Relaxed structures: amorphous Ge41Sb28Se16Te15

A learned potential made each cell by melting and quenching, and DFT then relaxed it at 0 K.

A cell of the glass, with its volume free (Ge41Sb28Se16Te15), relaxed in r2SCAN+rVV10:
100
Lattice="14.2645 0 0 0 14.2645 0 0 0 14.2645" pbc="T T T"
Ge 9.012 0.666 0.009
Ge 12.542 14.078 0.344
Sb 6.226 3.5 0.424
Sb 9.289 5.336 0.354
Te 0.74 0.563 0.637
Sb 3.694 2.114 0.607
Sb 11.185 9.587 0.631
Sb 4.614 9.376 0.791
Ge 6.309 11.427 0.886
Ge 0.002 3.056 1.003
Ge 6.489 7.535 1.323
Ge 2.723 6.45 1.576
Ge 2.174 4.04 1.718
Se 12.99 6.356 1.719
Te 5.402 13.528 1.947
Se 5.019 5.78 2.191
Sb 13.905 9.268 2.294
Ge 9.081 1.218 2.527
Ge 8.196 11.224 2.528
Ge 11.922 13.189 2.542
Ge 9.505 9.128 2.576
Ge 10.346 3.477 2.833
Sb 8.529 6.592 2.821
Ge 12.769 2.834 3
Se 13.874 11.868 3.022
Se 6.955 2.054 3.328
Ge 3.758 9.672 3.285
Ge 9.576 13.117 3.4
Ge 11.472 6.422 3.759
Sb 1.845 7.842 3.817
Sb 3.087 12.244 3.803
Se 12.799 0.658 4.015
Ge 2.378 3.92 4.177
Te 11.315 9.092 4.474
Ge 6.97 10.949 4.624
Se 5.635 8.95 4.653
Te 3.088 1.488 4.778
Ge 0.004 3.849 4.835
Ge 5.353 12.704 5.171
Ge 6.596 0.654 5.3
Sb 10.136 3.088 5.542
Sb 3.829 5.839 5.479
Te 13.482 6.232 5.568
Sb 1.306 10.786 5.764
Se 6.01 4.312 6.109
Sb 10.4 12.828 6.127
Ge 8.866 0.837 6.29
Te 9.491 5.946 6.422
Ge 8.589 10.898 6.504
Sb 4.934 2.081 6.885
Ge 9.895 8.717 6.982
Sb 12.928 0.536 7.23
Te 0.204 2.897 7.331
Ge 11.945 4.308 7.354
Sb 3.368 9.612 7.391
Ge 4.829 11.905 7.512
Sb 0.946 12.923 7.602
Se 12.127 9.267 7.819
Te 2.466 5.687 7.914
Se 6.051 7.633 7.996
Ge 7.117 11.44 8.361
Sb 8.083 1.879 8.623
Sb 7.869 4.952 8.573
Ge 10.554 12.861 8.914
Ge 10.598 2.678 9.057
Sb 3.494 13.512 9.176
Ge 6.94 9.295 9.491
Ge 4.303 6.852 9.642
Se 9.062 8.141 9.638
Ge 11.741 10.812 9.599
Ge 14.153 11.625 9.684
Te 1.653 9.601 9.871
Sb 12.088 0.523 10.005
Ge 12.339 5.611 9.963
Sb 8.123 13.353 9.951
Se 5.592 4.799 10.349
Te 9.944 4.586 10.817
Ge 3.486 11.329 10.789
Se 13.607 3.611 11.021
Ge 10.71 9.155 11.149
Ge 1.498 4.904 11.163
Sb 0.263 13.654 11.431
Sb 5.472 9.716 11.688
Sb 12.806 7.568 11.918
Te 3.081 2.902 12.171
Te 4.903 14.056 12.367
Te 7.42 1.9 12.559
Sb 9.198 12.65 12.627
Sb 4.891 5.209 12.828
Ge 6.578 12.011 12.776
Se 2.967 12.297 12.942
Te 12.853 12.053 12.981
Sb 9.019 9.832 13.085
Se 0.674 5.945 13.226
Se 7.309 6.843 13.335
Ge 12.955 4.307 13.456
Se 11.224 1.573 13.617
Ge 2.739 7.713 13.635
Ge 11.446 6.992 14.184
Te 1.145 9.771 14.253

A cell of the glass, with its volume free (Ge41Sb28Se16Te15), relaxed in r2SCAN+rVV10:
100
Lattice="14.2232 0 0 0 14.2232 0 0 0 14.2232" pbc="T T T"
Sb 14.052 0.984 0.123
Te 4.674 13.793 0.06
Sb 13.228 3.681 0.185
Se 6.848 6.338 0.342
Se 11.772 7.226 0.418
Sb 1.184 11.959 0.555
Ge 14.061 7.785 0.847
Ge 5.15 10.055 1.09
Ge 10.543 0.354 1.221
Te 6.878 2.922 1.314
Sb 3.348 8.11 1.326
Ge 8.399 13.313 1.528
Ge 3.633 11.956 1.66
Ge 4.472 4.028 1.805
Ge 6.331 0.438 1.899
Ge 0.009 10.001 1.92
Sb 11.031 2.938 2.022
Sb 10.1 8.534 2.053
Ge 0.082 13.662 2.325
Ge 11.922 13 2.484
Te 0.491 5.856 2.6
Ge 11.922 10.509 2.662
Te 3.022 2.142 2.904
Ge 6.453 9.781 3.157
Sb 4.318 6.307 3.384
Sb 8.623 11.356 3.423
Se 10.852 5.873 3.635
Ge 6.835 7.285 3.625
Sb 13.251 2.673 3.821
Sb 1.733 9.744 3.916
Ge 4.979 0.608 3.964
Sb 8.614 2.644 4.042
Ge 3.642 12.718 4.058
Ge 8.565 5.366 4.234
Se 10.79 13.508 4.587
Ge 0.59 7.518 4.68
Sb 1.235 13.701 4.804
Ge 2.364 4.282 5.094
Ge 6.306 2.166 5.384
Sb 11.85 10.638 5.374
Sb 5.022 10.778 5.408
Sb 7.063 12.825 5.396
Ge 0.238 11.265 5.529
Sb 12.118 4.638 5.63
Sb 12.4 0.872 5.897
Ge 10.379 2.662 6.089
Te 4.905 4.234 6.139
Ge 7.124 7.607 6.11
Se 2.303 6.783 6.197
Te 12.721 8.033 6.171
Se 8.481 5.689 6.604
Se 1.018 3.054 6.875
Se 8.256 9.559 6.924
Se 3.883 13.904 7.578
Ge 6.872 1.483 7.692
Te 5.103 7.479 7.785
Ge 0.68 11.011 7.988
Ge 0.634 6.526 8.118
Ge 7.346 13.31 8.056
Ge 4.805 10.239 8.445
Te 9.197 2.494 8.494
Sb 1.469 13.565 8.51
Ge 2.336 3.215 8.833
Ge 4.814 2.457 8.904
Te 11.509 13.889 8.893
Se 11.293 9.809 9.149
Ge 12.819 11.647 9.223
Ge 1.051 8.824 9.261
Sb 7.152 9.082 9.328
Ge 5.255 12.688 9.259
Se 2.384 5.506 9.748
Ge 9.187 12.971 9.696
Se 8.755 6.428 9.865
Se 5.693 4.499 10.015
Te 12.663 5.821 10.253
Ge 3.225 9.518 10.252
Ge 9.379 10.605 10.423
Se 0.722 2.284 10.473
Ge 8.206 4.173 10.578
Sb 4.814 0.797 10.969
Ge 1.766 12.923 11.112
Sb 13.389 8.522 11.24
Te 4.86 7.773 11.433
Ge 0.662 4.855 11.628
Te 13.702 11.755 11.719
Te 8.392 0.035 11.909
Se 3.339 11.286 11.886
Sb 10.201 7.013 11.955
Sb 11.548 3.026 12.144
Sb 2.262 1.068 12.362
Sb 5.869 3.165 12.385
Sb 11.37 0.199 12.93
Te 10.324 10.843 12.929
Se 1.027 7.559 12.959
Ge 6.305 10.237 12.996
Te 9.552 4.581 13.394
Sb 3.42 4.256 13.558
Ge 8.008 12.139 13.559
Ge 4.592 6.643 13.763
Sb 8.312 8.522 13.812

A cell of the glass, with its volume free (Ge41Sb28Se16Te15), relaxed in r2SCAN+rVV10:
100
Lattice="14.326 0 0 0 14.326 0 0 0 14.326" pbc="T T T"
Sb 4.373 8.212 0.147
Sb 1.988 10.442 0.054
Te 5.288 12.55 0.25
Se 0.897 0.938 0.379
Sb 12.752 5.192 0.444
Sb 10.995 9.154 0.487
Ge 7.88 11.956 0.647
Ge 13.274 7.771 0.815
Ge 3.064 4.246 0.864
Te 11.946 13.221 1.064
Se 7.768 9.67 1.323
Sb 5.297 5.742 1.457
Te 7.489 1.073 1.759
Sb 3.129 1.771 1.875
Se 11.308 2.281 2.293
Te 8.414 4.932 2.402
Se 1.892 6.613 2.822
Ge 4.668 12.152 2.823
Sb 1.041 10.771 2.888
Sb 8.805 13.148 2.885
Ge 0.079 8.21 3.004
Ge 12.847 12.033 3.24
Ge 9.106 2.533 3.319
Se 4.063 9.903 3.315
Se 2.707 13.434 3.336
Te 0.968 2.46 3.607
Sb 10.932 6.606 3.688
Se 11.155 10.333 3.912
Te 5.27 2.693 3.989
Te 12.264 3.89 4.159
Sb 5.102 6.606 4.312
Ge 6.524 12.845 4.275
Ge 1.827 4.792 4.464
Ge 7.427 5.379 4.809
Sb 12.691 14.17 4.896
Ge 13.1 7.528 5.022
Ge 9.989 0.031 5.416
Ge 5.513 0.469 5.449
Sb 7.021 10.556 5.533
Ge 4.024 4.474 5.636
Te 9.168 7.123 5.798
Ge 4.417 9.706 5.895
Te 0.804 10.89 5.919
Sb 2.939 0.001 5.981
Sb 10.228 2.683 5.996
Te 0.003 5.491 6.213
Sb 10.963 10.632 6.515
Ge 7.789 3.586 6.626
Ge 3.269 11.819 7.061
Sb 13.109 12.519 7.127
Ge 7.062 1.198 7.23
Sb 13.04 8.824 7.351
Ge 8.957 13.873 7.714
Ge 7.687 11.646 7.886
Se 11.807 3.069 8.06
Ge 3.367 4.109 8.404
Te 6.113 8.067 8.363
Se 3.371 1.545 8.464
Sb 11.238 6.925 8.638
Se 5.503 12.569 8.591
Se 2.389 7.311 8.671
Sb 8.239 4.974 8.848
Sb 1.503 11.483 9.171
Ge 5.647 1.476 9.258
Ge 7.887 9.674 9.495
Ge 9.936 3.019 9.586
Se 1.062 3.792 9.669
Se 11.131 10.896 9.813
Ge 9.573 0.591 9.931
Te 5.862 4.027 10.079
Ge 4.179 8.012 10.133
Ge 0.996 6.081 10.235
Ge 10.073 8.76 10.192
Ge 13.077 6.933 10.555
Sb 12.099 14.28 10.576
Te 1.578 13.897 10.757
Ge 5.416 12.158 10.975
Te 3.369 10.425 11.081
Se 13.691 9.149 11.42
Ge 10.868 3.749 11.705
Ge 7.162 10.558 11.667
Sb 5.478 0.423 11.775
Ge 8.164 0.106 11.898
Ge 11.11 12.14 11.886
Sb 4.422 6.342 12.287
Sb 1.28 2.511 12.412
Ge 11.8 5.903 12.374
Ge 1.797 6.446 12.494
Ge 10.205 7.855 12.569
Ge 8.741 12.153 12.608
Sb 12.408 1.834 12.706
Se 7.974 7.008 12.934
Se 3.862 3.186 13.081
Te 8.677 3.727 13.24
Ge 0.597 8.408 13.366
Sb 2.087 13.218 13.475
Ge 6.761 8.98 13.584
Sb 12.782 11.127 13.673
Sb 9.641 1.209 13.924
Ge 0.928 4.681 13.953

A cell of the glass, with its volume free (Ge41Sb28Se16Te15), relaxed in r2SCAN+rVV10:
100
Lattice="14.2344 0 0 0 14.2344 0 0 0 14.2344" pbc="T T T"
Sb 10.8 0.734 0.112
Te 11.517 8.583 0.086
Sb 5.248 9.145 0.218
Ge 7.844 8.41 0.415
Sb 12.15 5.106 0.612
Ge 3.152 6.61 0.986
Sb 0.634 7.671 0.961
Se 5.968 5.068 1.059
Te 7.235 13.252 1.119
Sb 8.603 2.157 1.223
Ge 1.953 4.331 1.289
Ge 9.643 4.674 1.293
Sb 12.613 2.424 1.598
Se 4.629 1.132 2.013
Te 10.999 11.752 2.296
Se 3.256 11.575 2.372
Ge 10.905 9.083 2.592
Se 0.167 13.634 2.595
Ge 2.938 2.641 2.867
Sb 5.301 9.968 2.937
Sb 8.392 8.37 3.081
Sb 0.35 9.583 3.115
Se 0.822 5.382 3.218
Ge 6.827 4.879 3.309
Ge 3.929 7.629 3.289
Ge 12.616 5.547 3.364
Ge 9.082 5.776 3.398
Sb 8.407 12.442 3.543
Ge 3.815 13.61 3.514
Ge 1.705 0.689 3.896
Sb 9.2 1.024 3.884
Ge 12.622 8.005 3.983
Sb 6.463 2.452 4.49
Sb 12.872 12.373 4.464
Ge 5.128 6.001 4.709
Sb 11.933 0.825 4.828
Sb 2.157 8.546 5.058
Se 5.532 12.996 5.104
Sb 3.825 3.694 5.26
Sb 12.331 4.085 5.646
Ge 9.802 4.896 5.632
Ge 4.075 10.586 5.881
Te 0.936 1.342 6.311
Sb 1.863 5.968 6.256
Ge 12.064 8.125 6.349
Ge 8.092 3.222 6.45
Te 1.917 11.983 6.567
Ge 5.428 0.713 6.712
Sb 8.028 8.71 6.663
Ge 6.224 6.732 6.844
Te 10.365 11.824 6.831
Ge 9.996 6.964 6.935
Ge 3.005 0.013 7.37
Sb 13.459 6.115 7.379
Sb 11.248 0.185 7.576
Sb 12.699 10.342 7.725
Ge 8.803 1.317 7.967
Ge 7.018 4.726 8.025
Se 7.134 13.771 8.126
Se 4.8 10.044 8.278
Ge 4.698 7.647 8.567
Te 4.816 3.593 8.919
Sb 2.345 6.545 9.13
Te 1.267 9.157 9.054
Ge 10.421 6.431 9.293
Te 7.964 9.517 9.407
Se 13.815 12.92 9.416
Te 14.004 3.172 9.523
Se 2.645 0.758 9.686
Ge 8.63 4.864 9.899
Ge 9.105 2.411 10.24
Ge 12.378 5.174 10.243
Ge 11.951 9.793 10.322
Ge 1.632 13.028 10.641
Sb 5.311 13.545 10.701
Sb 3.638 11.177 10.811
Se 10.321 13.409 10.909
Ge 12.248 12.1 11.117
Te 5.609 7.57 11.207
Sb 9.859 8.369 11.167
Ge 14.027 8.742 11.188
Ge 5.624 3.66 11.444
Se 13.841 6.436 11.712
Se 7.157 11.805 11.681
Ge 10.993 1.512 11.763
Ge 13.471 2.029 11.801
Ge 7.202 5.494 11.792
Te 7.322 1.712 12.06
Te 10.844 4.432 12.309
Sb 3.147 6.387 12.398
Ge 0.528 14.219 12.462
Se 3.612 3.756 12.649
Te 1.523 9.384 13.08
Se 3.999 12.887 13.06
Te 13.279 12.351 13.495
Sb 9.397 10.34 13.651
Ge 5.952 11.593 13.707
Se 1.902 0.967 14.093
Ge 0.342 2.822 14.082
Ge 7.947 5.943 14.145

A cell of the glass, with its volume free (Ge41Sb28Se16Te15), relaxed in r2SCAN+rVV10:
100
Lattice="14.2318 0 0 0 14.2318 0 0 0 14.2318" pbc="T T T"
Sb 2.163 10.295 0.181
Ge 13.835 7.257 0.43
Te 2.007 6.077 0.628
Sb 2.384 1.731 1.054
Ge 6.456 6.638 1.378
Te 12.078 2.112 1.528
Ge 2.655 8.299 1.905
Sb 11.712 13.553 1.898
Ge 8.242 3.072 1.964
Se 8.721 7.045 1.994
Se 13.029 10.522 2.142
Sb 7.188 0.613 2.229
Te 5.802 4.213 2.306
Sb 8.573 10.959 2.427
Ge 2.319 11.65 2.506
Se 4.735 11.875 2.5
Ge 13.468 6.992 2.824
Sb 5.151 8.399 2.869
Sb 1.973 4.315 3.229
Ge 10.928 9.92 3.17
Sb 1.791 14.144 3.25
Sb 9.362 13.527 3.573
Se 9.774 3.699 3.727
Te 13.474 4.578 3.77
Ge 11.416 7.62 3.927
Ge 1.178 8.137 3.858
Ge 13.482 13.791 3.949
Ge 9.509 6.06 4.055
Ge 1.424 10.468 4.556
Ge 5.374 11.519 4.818
Ge 5.187 4.36 5.007
Sb 7.597 9.967 4.972
Sb 3.277 2.302 5.074
Ge 13.637 11.74 5.304
Se 5.897 13.785 5.32
Se 13.007 1.395 5.436
Sb 2.17 6.284 5.429
Sb 4.894 7.093 5.414
Ge 11.505 10.553 5.481
Te 7.104 2.863 6.034
Sb 12.522 8.176 6.254
Sb 3.378 10.627 6.407
Te 8.323 6.527 6.524
Ge 9.349 11.163 6.647
Sb 2.444 13.417 6.647
Ge 0.859 1.982 6.716
Se 10.949 3.852 6.948
Sb 9.34 13.781 7.188
Ge 4.832 1.981 7.467
Se 0.26 4.301 7.619
Ge 10.431 7.577 7.713
Ge 6.532 13.887 7.681
Sb 0.119 12.011 7.81
Ge 8.677 4.15 7.975
Te 4.011 4.561 8.321
Se 6.242 11.56 8.441
Sb 12.413 14.084 8.366
Ge 9.746 9.729 8.604
Ge 12.382 3.906 8.917
Te 2.05 8.117 9.185
Te 5.796 8.059 9.282
Ge 12.063 10.328 9.3
Te 3.338 14.081 9.257
Ge 11.484 6.255 9.546
Ge 1.852 3.412 9.614
Ge 2.735 10.823 9.595
Ge 9.176 13.499 9.847
Sb 0.548 0.95 9.896
Ge 6.19 5.01 9.89
Ge 8.092 8.926 10.2
Te 9.619 1.78 10.293
Se 6.111 2.305 10.67
Se 9.623 5.347 10.849
Te 11.545 12.564 10.755
Sb 6.665 12.801 10.763
Te 12.504 8.294 11.098
Ge 4.294 9.361 11.135
Se 0.97 11.16 11.346
Ge 3.693 2.219 11.379
Se 0.797 4.698 11.39
Sb 13.214 2.858 11.67
Ge 4.8 5.782 11.833
Ge 8.771 7.308 11.91
Sb 2.642 7.425 11.896
Ge 7.701 10.618 11.873
Ge 1.138 13.458 11.933
Ge 6.648 2.618 13.037
Ge 6.531 7.084 13.094
Se 9.641 10.917 13.148
Te 3.469 0.004 13.158
Sb 10.197 1.424 13.168
Se 5.894 9.522 13.191
Sb 10.746 8.295 13.414
Sb 4.268 3.782 13.51
Sb 7.551 0.141 13.666
Sb 8.912 3.956 13.745
Te 12.103 5.558 13.699
Se 13.739 13.539 13.687
Ge 13.672 9.818 14.037
Ge 14.106 1.685 14.051

A cell of the glass, with its volume free (Ge41Sb28Se16Te15), relaxed in r2SCAN+rVV10:
100
Lattice="14.2561 0 0 0 14.2561 0 0 0 14.2561" pbc="T T T"
Te 13.787 2.062 0.443
Se 12.426 6.808 0.408
Sb 10.548 0.546 0.462
Sb 3.481 2.633 0.55
Ge 13.315 11.029 0.512
Sb 1.672 11.926 0.747
Ge 7.875 4.547 0.828
Ge 9.472 10.013 0.814
Sb 7.808 13.727 1.025
Se 4.319 6.375 1.248
Ge 1.93 7.1 1.366
Sb 11.146 12.174 1.586
Te 4.674 12.713 1.577
Se 2.13 9.339 2.223
Ge 4.63 8.85 2.426
Se 8.217 2.53 2.539
Sb 9.994 6.352 2.463
Se 7.737 10.451 2.504
Ge 10.727 2.236 2.645
Sb 1.487 0.31 2.944
Se 0.878 5.821 3.042
Se 12.986 9.135 3.52
Te 7.44 6.058 3.747
Sb 11.917 4.655 3.988
Ge 10.749 8.366 4.091
Te 3.824 3.589 4.291
Sb 3.918 0.782 4.353
Sb 11.413 12.282 4.428
Sb 0.614 12.208 4.457
Ge 10.4 0.54 4.571
Te 14.171 2.024 4.551
Ge 0.248 7.581 4.585
Ge 7.97 3.695 4.696
Se 4.078 7.413 4.739
Sb 9.107 10.451 4.703
Te 5.005 11.23 4.704
Te 7.781 14.212 4.761
Ge 10.153 3.919 5.811
Ge 1.619 3.972 5.783
Ge 2.201 8.574 5.798
Ge 2.632 10.995 5.777
Sb 6.319 8.209 6.026
Sb 6.48 2.046 6.264
Sb 13.245 6.175 6.398
Ge 11.06 7.655 6.429
Ge 2.592 0.518 6.691
Sb 0.03 13.947 6.715
Ge 8.379 12.51 6.842
Sb 10.995 1.678 6.987
Ge 5.939 12.065 7.072
Se 5.917 5.858 7.286
Ge 9.902 5.765 7.456
Te 10.708 9.922 7.71
Se 2.32 2.622 7.773
Ge 8.506 1.601 7.973
Ge 5.875 9.819 8.102
Ge 4.13 13.453 8.06
Ge 2.729 11.475 8.231
Ge 2.127 7.997 8.264
Ge 13.067 3.976 8.497
Se 2.596 5.707 8.65
Ge 7.822 5.877 8.679
Te 0.206 11.732 8.671
Sb 5.174 3.052 9.183
Sb 8.311 9.881 9.329
Se 11.214 5.347 9.44
Sb 8.133 13.611 9.407
Sb 13.937 8.144 9.456
Ge 0.433 5.541 9.705
Sb 3.766 9.519 9.712
Te 8.04 3.422 9.877
Se 10.69 13.372 9.926
Sb 4.722 0.427 10.329
Ge 7.68 7.535 10.492
Te 12.843 2.069 10.74
Sb 1.768 1.038 10.844
Se 5.19 6.355 11.395
Sb 10.215 1.041 11.656
Ge 4.871 3.968 11.711
Te 10.819 9.344 11.818
Ge 0.98 4.914 12.035
Ge 0.473 8.775 11.989
Ge 9.547 7.081 12.077
Sb 1.64 11.21 12.096
Ge 2.622 3.175 12.286
Te 13.268 12.416 12.434
Ge 6.885 9.421 12.525
Ge 13.211 3.764 12.739
Ge 11.248 5.373 12.933
Sb 6.883 0.875 12.967
Ge 1.626 6.983 13.167
Ge 4.049 7.319 13.244
Te 8.281 11.765 13.26
Ge 0.931 0.045 13.388
Ge 12.758 8.904 13.484
Sb 4.122 0.019 13.627
Se 4.62 9.616 13.582
Se 9.77 3.63 13.677
Ge 5.995 3.247 13.836
Te 7.936 7.533 14.205
